Relaxed point defects in SbAl7Cu24 (Pm-3m)

Each is one defect in a periodic cell, named by the atoms that it adds and removes. Nearby atoms may have rearranged, and its site needn't be the most stable one. Unless it was free, the lattice is the bulk crystal's, which may come from another functional.

Al in place of one Sb atom (Al15Cu48Sb), relaxed in r2SCAN:
64
Lattice="-7.2832 -7.2832 0 0 7.2832 7.2832 -7.2832 0 -7.2832" pbc="T T T"
Cu -7.283 -1.873 -5.41
Cu -5.41 0 -5.41
Al -10.925 -3.642 -3.642
Al -7.283 -3.642 -3.642
Cu -9.107 -1.823 -3.631
Cu -5.46 -1.823 -3.631
Al -7.283 0 -3.62
Al -3.642 0 -3.642
Cu -9.107 1.823 -3.631
Cu -5.46 1.823 -3.631
Cu -7.283 -5.41 -1.873
Cu -1.873 0 -1.873
Cu -9.107 -3.631 -1.823
Cu -5.46 -3.631 -1.823
Cu -10.914 -1.823 -1.823
Cu -7.283 -1.815 -1.815
Cu -3.652 -1.823 -1.823
Cu -9.099 0 -1.815
Cu -5.468 0 -1.815
Cu -10.914 1.823 -1.823
Cu -7.283 1.815 -1.815
Cu -3.652 1.823 -1.823
Cu -9.107 3.631 -1.823
Cu -5.46 3.631 -1.823
Cu -5.41 -5.41 0
Al -7.283 -3.62 0
Al -3.642 -3.642 0
Cu -1.873 -1.873 0
Cu -9.099 -1.815 0
Cu -5.468 -1.815 0
Al -10.903 0 0
Al -7.283 0 0
Al -3.663 0 0
Sb 0 0 0
Cu -9.099 1.815 0
Cu -5.468 1.815 0
Cu -1.873 1.873 0
Al -7.283 3.62 0
Al -3.642 3.642 0
Cu -5.41 5.41 0
Cu -9.107 -3.631 1.823
Cu -5.46 -3.631 1.823
Cu -10.914 -1.823 1.823
Cu -7.283 -1.815 1.815
Cu -3.652 -1.823 1.823
Cu -9.099 0 1.815
Cu -5.468 0 1.815
Cu -10.914 1.823 1.823
Cu -7.283 1.815 1.815
Cu -3.652 1.823 1.823
Cu -9.107 3.631 1.823
Cu -5.46 3.631 1.823
Cu -1.873 0 1.873
Cu 0 1.873 1.873
Cu -9.107 -1.823 3.631
Cu -5.46 -1.823 3.631
Al -7.283 0 3.62
Al -3.642 0 3.642
Cu -9.107 1.823 3.631
Cu -5.46 1.823 3.631
Al -3.642 3.642 3.642
Al 0 3.642 3.642
Cu -5.41 0 5.41
Cu 0 5.41 5.41

One Sb vacancy (Al14Cu48Sb), relaxed in r2SCAN:
63
Lattice="-7.2832 -7.2832 0 0 7.2832 7.2832 -7.2832 0 -7.2832" pbc="T T T"
Cu -10.921 -5.46 -5.46
Cu -7.292 -1.874 -5.41
Cu -5.428 0 -5.415
Al -10.924 -3.642 -3.642
Al -7.284 -3.642 -3.642
Cu -9.107 -1.821 -3.633
Cu -5.46 -1.822 -3.627
Al -7.279 0 -3.615
Al -3.645 0 -3.642
Cu -9.107 1.821 -3.633
Cu -5.46 1.822 -3.627
Cu -7.292 -5.41 -1.874
Cu -1.907 0 -1.859
Cu -9.107 -3.633 -1.821
Cu -5.46 -3.627 -1.822
Cu -10.921 -1.823 -1.823
Cu -7.266 -1.811 -1.811
Cu -3.653 -1.811 -1.811
Cu -9.093 0 -1.814
Cu -5.42 0 -1.785
Cu -7.266 1.811 -1.811
Cu -3.653 1.811 -1.811
Cu -9.107 3.633 -1.821
Cu -5.46 3.627 -1.822
Cu -5.428 -5.415 0
Al -7.279 -3.615 0
Al -3.645 -3.642 0
Cu -1.907 -1.859 0
Cu -9.093 -1.814 0
Cu -5.42 -1.785 0
Al -10.91 0 0
Al -7.259 0 0
Sb -0.043 0 0
Cu -9.093 1.814 0
Cu -5.42 1.785 0
Cu -1.907 1.859 0
Al -7.279 3.615 0
Al -3.645 3.642 0
Cu -5.428 5.415 0
Cu -9.107 -3.633 1.821
Cu -5.46 -3.627 1.822
Cu -7.266 -1.811 1.811
Cu -3.653 -1.811 1.811
Cu -9.093 0 1.814
Cu -5.42 0 1.785
Cu -7.266 1.811 1.811
Cu -3.653 1.811 1.811
Cu -9.107 3.633 1.821
Cu -5.46 3.627 1.822
Cu -3.637 5.46 1.823
Cu -1.907 0 1.859
Cu -0.009 1.874 1.874
Cu -9.107 -1.821 3.633
Cu -5.46 -1.822 3.627
Al -7.279 0 3.615
Al -3.645 0 3.642
Cu -9.107 1.821 3.633
Cu -5.46 1.822 3.627
Al -3.641 3.642 3.642
Al -0.001 3.642 3.642
Cu -5.428 0 5.415
Cu -0.009 5.41 5.41
Cu -3.637 1.823 5.46
